Relaxed structures from a DFT study of N on O's site next to N on O's site in HfO2 (P21/c); at a 3-fold site of O

They can include metastable forms, forms that only their symmetry keeps from distorting, and reference structures, such as a clean host or a free molecule. Many lattices were held, and may come from another functional. Learned potentials proposed many of the starting structures, and made any amorphous part.

A supercell with the defect (32 Hf, 2 N and 62 O atoms, charge +4), relaxed in HSE06:
96
Lattice="1.7293 0 -10.4475 9.3624 0 5.2101 -5.1136 -10.3633 0.0068" pbc="T T T"
Hf -2.988 -10.206 -8.749
O -0.794 -6.187 -8.592
O 1.048 -8.975 -7.927
O 1.046 -3.837 -7.927
O 1.605 -6.453 -7.722
O 1.468 -1.339 -7.63
O -1.73 -9.499 -7.32
O 3.375 -4.276 -7.017
Hf 5.077 -5.356 -6.78
Hf -0.027 -5.408 -6.732
Hf 5.112 -0.128 -6.604
Hf 2.226 -7.959 -6.296
Hf 7.276 -2.823 -6.344
Hf 2.173 -2.819 -6.247
O 3.947 -6.898 -6.057
O 3.871 -1.631 -6.074
O -1.224 -6.898 -5.989
O 5.717 -3.902 -5.374
O 0.661 -9.093 -5.306
O 0.611 -3.943 -5.301
O 5.959 -9.03 -5.229
O 6.251 -6.425 -5.166
O 1.102 -6.451 -5.105
O 6.229 -1.241 -5.136
O 1.057 -1.274 -5.05
O -2.121 -8.747 -4.511
O 8.022 -3.506 -4.484
O 2.978 -8.643 -4.438
O 2.928 -3.45 -4.407
Hf 4.632 -7.479 -4.162
Hf 4.658 -2.392 -4.154
Hf 9.694 -2.447 -4.164
Hf -0.458 -7.565 -4.125
Hf -0.487 -2.412 -4.098
Hf -3.36 -10.164 -3.676
Hf 1.808 -10.154 -3.695
Hf 1.728 -4.961 -3.68
Hf 6.876 -5.003 -3.713
O 3.463 -6.023 -3.434
O 3.482 -0.878 -3.424
O 8.648 -0.846 -3.412
O -1.683 -6.155 -3.326
O 5.318 -3.872 -2.754
O 0.212 -9.04 -2.739
O 5.126 -8.983 -2.651
O 0.162 -3.867 -2.692
O 0.656 -6.515 -2.489
O 5.788 -6.533 -2.544
O 5.812 -1.361 -2.548
O 0.644 -1.336 -2.457
O 7.646 -4.316 -1.863
O 2.443 -9.54 -1.77
O -2.595 -9.445 -1.805
O 2.479 -4.319 -1.767
Hf 4.204 -5.417 -1.568
Hf 4.277 -0.215 -1.614
Hf -0.906 -5.405 -1.501
Hf 9.229 -0.233 -1.409
Hf 1.329 -7.982 -1.11
Hf 6.429 -7.963 -1.061
Hf 1.316 -2.793 -1.089
Hf 6.463 -2.838 -1.138
O 3.077 -1.74 -0.856
O 3.06 -6.938 -0.839
O 8.129 -1.757 -0.777
O -2.097 -6.964 -0.663
O -0.234 -9.079 -0.108
O 4.874 -9.115 -0.077
O -0.221 -3.914 -0.091
O 4.876 -3.946 -0.144
O 5.371 -6.459 0.069
O 0.284 -6.383 0.122
O 5.371 -1.246 0.075
O 0.148 -1.24 0.158
N -2.448 -9.569 0.682
O 2.039 -8.619 0.818
O 7.174 -3.507 0.771
O 2.041 -3.252 0.894
N 2.683 -0.276 0.944
Hf 3.915 -2.528 0.95
Hf 3.758 -7.55 1.052
Hf -1.115 -7.431 1.133
Hf 0.9 -10.132 1.519
Hf 6.054 -5.006 1.511
Hf 0.934 -4.872 1.548
O 2.642 -5.967 1.755
O 7.684 -0.898 1.833
O 4.412 -9.025 2.509
O 4.498 -3.863 2.459
O 4.597 -1.284 2.617
O 4.905 -6.519 2.662
O 1.615 -9.511 3.422
O 6.747 -4.338 3.411
Hf 8.442 -0.231 3.68
Hf 5.538 -7.89 3.987
O 7.24 -1.728 4.393

A supercell with the defect (32 Hf, 2 N and 62 O atoms, charge +4), relaxed in PBEsol:
96
Lattice="1.7293 0 -10.4475 9.3624 0 5.2101 -5.1136 -10.3633 0.0068" pbc="T T T"
Hf -2.955 -10.207 -8.762
O -0.794 -6.177 -8.606
O 1.041 -8.98 -7.915
O 1.039 -3.838 -7.919
O 1.612 -6.459 -7.729
O 1.48 -1.347 -7.649
O -1.722 -9.497 -7.302
O 3.371 -4.293 -7.006
Hf 5.086 -5.362 -6.778
Hf -0.021 -5.412 -6.734
Hf 5.124 -0.129 -6.611
Hf 2.221 -7.961 -6.296
Hf 2.172 -2.824 -6.252
Hf 7.273 -2.821 -6.344
O 3.955 -6.913 -6.07
O 3.88 -1.641 -6.087
O -1.213 -6.913 -6.006
O 5.713 -3.909 -5.361
O 0.653 -9.094 -5.294
O 0.603 -3.943 -5.296
O 5.942 -9.04 -5.24
O 6.262 -6.429 -5.168
O 1.112 -6.447 -5.111
O 1.073 -1.27 -5.066
O 6.242 -1.241 -5.138
O -2.13 -8.73 -4.493
O 8.015 -3.485 -4.463
O 2.969 -8.626 -4.42
O 2.925 -3.439 -4.398
Hf 4.638 -7.479 -4.159
Hf 4.665 -2.384 -4.154
Hf 9.704 -2.438 -4.16
Hf -0.454 -7.556 -4.124
Hf -0.476 -2.404 -4.101
Hf -3.367 -10.16 -3.681
Hf 1.8 -10.147 -3.693
Hf 1.724 -4.954 -3.68
Hf 6.869 -4.994 -3.712
O 3.471 -6.008 -3.446
O 3.485 -0.868 -3.432
O 8.658 -0.825 -3.429
O -1.677 -6.133 -3.345
O 0.203 -9.032 -2.728
O 5.138 -8.982 -2.654
O 0.151 -3.863 -2.684
O 5.307 -3.865 -2.743
O 5.818 -1.36 -2.551
O 0.664 -6.512 -2.496
O 5.795 -6.533 -2.545
O 0.655 -1.337 -2.472
O 2.438 -9.55 -1.757
O -2.598 -9.457 -1.791
O 2.476 -4.323 -1.756
O 7.635 -4.331 -1.844
Hf 4.211 -5.415 -1.564
Hf 4.281 -0.214 -1.609
Hf -0.908 -5.41 -1.5
Hf 9.242 -0.235 -1.422
Hf 1.324 -7.98 -1.109
Hf 6.428 -7.97 -1.069
Hf 1.299 -2.798 -1.09
Hf 6.455 -2.838 -1.135
O 3.064 -6.948 -0.854
O 3.07 -1.743 -0.864
O 8.141 -1.77 -0.797
O -2.093 -6.971 -0.678
O -0.247 -9.083 -0.098
O 4.868 -9.113 -0.08
O -0.234 -3.921 -0.084
O 4.863 -3.94 -0.132
O 0.288 -6.388 0.116
O 5.376 -6.45 0.062
O 0.167 -1.243 0.141
O 5.372 -1.238 0.068
N -2.43 -9.567 0.673
O 2.027 -8.6 0.83
O 7.164 -3.482 0.788
O 2.027 -3.243 0.905
N 2.69 -0.299 0.943
Hf 3.902 -2.508 0.961
Hf 3.765 -7.545 1.051
Hf -1.123 -7.444 1.132
Hf 0.899 -10.132 1.523
Hf 6.04 -4.993 1.51
Hf 0.927 -4.877 1.545
O 2.649 -5.957 1.742
O 7.698 -0.879 1.813
O 4.406 -9.024 2.507
O 4.48 -3.856 2.47
O 4.628 -1.286 2.62
O 4.912 -6.521 2.655
O 1.609 -9.525 3.438
O 6.732 -4.351 3.427
Hf 8.453 -0.229 3.682
Hf 5.533 -7.898 3.992
O 7.257 -1.742 4.378

A supercell with the defect (32 Hf, 2 N and 62 O atoms, charge +4), relaxed in RPBE:
96
Lattice="1.7293 0 -10.4475 9.3624 0 5.2101 -5.1136 -10.3633 0.0068" pbc="T T T"
Hf 0.346 -2.442 -9.37
Hf -2.964 -10.208 -8.761
O -0.787 -6.171 -8.629
O 1.022 -8.975 -7.915
O 1.022 -3.841 -7.914
O 1.634 -6.46 -7.739
O 1.49 -1.357 -7.65
O -1.726 -9.491 -7.304
O 3.349 -4.331 -6.97
Hf 5.092 -5.359 -6.779
Hf -0.017 -5.409 -6.735
Hf 5.12 -0.124 -6.62
Hf 2.222 -7.956 -6.299
Hf 7.272 -2.81 -6.346
Hf 2.171 -2.823 -6.25
O 3.993 -6.961 -6.116
O 3.894 -1.662 -6.124
O -1.188 -6.941 -6.033
O 5.7 -3.914 -5.355
O 0.642 -9.097 -5.291
O 0.587 -3.948 -5.286
O 5.926 -9.039 -5.237
O 6.283 -6.429 -5.169
O 1.132 -6.442 -5.12
O 1.089 -1.267 -5.072
O 6.258 -1.239 -5.148
O -2.14 -8.712 -4.475
O 2.94 -8.584 -4.384
O 2.903 -3.406 -4.363
O 7.991 -3.445 -4.423
Hf 4.64 -7.481 -4.16
Hf 4.668 -2.389 -4.156
Hf -0.449 -7.558 -4.128
Hf -0.474 -2.405 -4.1
Hf -3.367 -10.163 -3.681
Hf 1.803 -10.151 -3.697
Hf 1.724 -4.956 -3.676
Hf 6.869 -4.997 -3.709
O 3.498 -5.968 -3.484
O 3.509 -0.84 -3.465
O 8.697 -0.778 -3.473
O -1.656 -6.102 -3.375
O 0.196 -9.026 -2.727
O 0.138 -3.855 -2.675
O 5.292 -3.861 -2.734
O 5.124 -8.976 -2.643
O 5.808 -6.536 -2.551
O 5.837 -1.363 -2.56
O 0.68 -6.513 -2.504
O 0.672 -1.334 -2.475
O -2.605 -9.472 -1.778
O 7.609 -4.367 -1.806
O 2.407 -9.594 -1.716
O 2.452 -4.356 -1.712
Hf 4.213 -5.41 -1.562
Hf 4.289 -0.21 -1.614
Hf -0.907 -5.403 -1.501
Hf 9.242 -0.232 -1.418
Hf 1.326 -7.974 -1.111
Hf 6.43 -7.965 -1.07
Hf 1.298 -2.787 -1.086
Hf 6.451 -2.833 -1.131
O 3.095 -6.99 -0.893
O 3.092 -1.77 -0.895
O 8.174 -1.814 -0.84
O -2.075 -6.987 -0.7
O -0.254 -9.086 -0.1
O 4.855 -9.116 -0.07
O -0.244 -3.922 -0.076
O 4.85 -3.946 -0.124
O 0.306 -6.382 0.105
O 5.392 -6.444 0.058
O 0.183 -1.237 0.132
O 5.386 -1.237 0.064
N -2.453 -9.574 0.668
O 7.137 -3.439 0.831
O 1.996 -8.552 0.875
N 2.692 -0.306 0.939
O 1.996 -3.185 0.956
Hf 3.893 -2.506 0.968
Hf 3.765 -7.548 1.051
Hf -1.116 -7.445 1.125
Hf 0.899 -10.137 1.522
Hf 6.037 -4.993 1.51
Hf 0.935 -4.876 1.544
O 2.686 -5.908 1.695
O 7.732 -0.83 1.77
O 4.391 -9.019 2.516
O 4.466 -3.847 2.479
O 4.928 -6.524 2.648
O 4.645 -1.281 2.613
O 1.573 -9.572 3.481
O 6.706 -4.383 3.466
Hf 8.456 -0.217 3.685
Hf 5.537 -7.897 3.996
O 7.287 -1.779 4.335

A supercell with the defect (32 Hf, 2 N and 62 O atoms, charge +4), relaxed in r2SCAN:
96
Lattice="1.7293 0 -10.4475 9.3624 0 5.2101 -5.1136 -10.3633 0.0068" pbc="T T T"
Hf -2.968 -10.208 -8.759
O -0.793 -6.181 -8.606
O 1.04 -8.977 -7.921
O 1.036 -3.839 -7.922
O 1.614 -6.457 -7.729
O 1.478 -1.345 -7.643
O -1.727 -9.494 -7.307
O 3.366 -4.295 -7.002
Hf 5.083 -5.357 -6.779
Hf -0.022 -5.408 -6.733
Hf 5.119 -0.125 -6.612
Hf 2.223 -7.957 -6.297
Hf 2.172 -2.819 -6.251
Hf 7.273 -2.818 -6.345
O 3.96 -6.917 -6.075
O 3.88 -1.641 -6.094
O -1.211 -6.912 -6.006
O 5.71 -3.906 -5.366
O 0.653 -9.092 -5.299
O 0.602 -3.943 -5.297
O 5.943 -9.037 -5.236
O 6.263 -6.428 -5.166
O 1.114 -6.448 -5.111
O 1.072 -1.271 -5.061
O 6.24 -1.241 -5.14
O -2.129 -8.734 -4.496
O 8.012 -3.487 -4.461
O 2.965 -8.624 -4.418
O 2.922 -3.436 -4.395
Hf 4.636 -7.481 -4.159
Hf 4.663 -2.39 -4.154
Hf 9.7 -2.445 -4.161
Hf -0.454 -7.562 -4.126
Hf -0.48 -2.41 -4.101
Hf -3.364 -10.164 -3.68
Hf 1.803 -10.153 -3.695
Hf 1.727 -4.959 -3.68
Hf 6.872 -5 -3.711
O 3.474 -6.005 -3.449
O 3.489 -0.867 -3.436
O 8.66 -0.826 -3.433
O -1.675 -6.137 -3.345
O 0.203 -9.034 -2.732
O 5.131 -8.984 -2.653
O 0.152 -3.863 -2.687
O 5.307 -3.867 -2.745
O 0.666 -6.513 -2.496
O 5.795 -6.533 -2.544
O 5.82 -1.359 -2.55
O 0.656 -1.335 -2.466
O 2.434 -9.554 -1.754
O -2.599 -9.455 -1.794
O 7.633 -4.333 -1.842
O 2.472 -4.327 -1.749
Hf 4.209 -5.412 -1.564
Hf 4.281 -0.211 -1.611
Hf -0.906 -5.404 -1.501
Hf 9.237 -0.231 -1.417
Hf 1.327 -7.977 -1.111
Hf 6.429 -7.965 -1.067
Hf 1.306 -2.791 -1.088
Hf 6.457 -2.835 -1.135
O 3.07 -6.952 -0.857
O 3.077 -1.746 -0.866
O 8.144 -1.774 -0.8
O -2.09 -6.971 -0.678
O -0.243 -9.081 -0.103
O 4.866 -9.113 -0.077
O -0.232 -3.918 -0.086
O 4.864 -3.942 -0.135
O 5.378 -6.452 0.066
O 0.292 -6.387 0.115
O 0.164 -1.242 0.146
O 5.376 -1.242 0.07
N -2.445 -9.573 0.68
O 2.027 -8.598 0.835
O 7.163 -3.484 0.791
O 2.025 -3.233 0.914
N 2.689 -0.288 0.946
Hf 3.905 -2.515 0.961
Hf 3.763 -7.549 1.052
Hf -1.118 -7.441 1.129
Hf 0.901 -10.135 1.52
Hf 6.044 -5 1.51
Hf 0.931 -4.878 1.545
O 2.654 -5.95 1.736
O 7.701 -0.877 1.809
O 4.404 -9.024 2.51
O 4.482 -3.857 2.468
O 4.624 -1.283 2.618
O 4.913 -6.52 2.658
O 1.605 -9.528 3.441
O 6.732 -4.352 3.43
Hf 8.45 -0.225 3.681
Hf 5.536 -7.893 3.991
O 7.257 -1.744 4.373
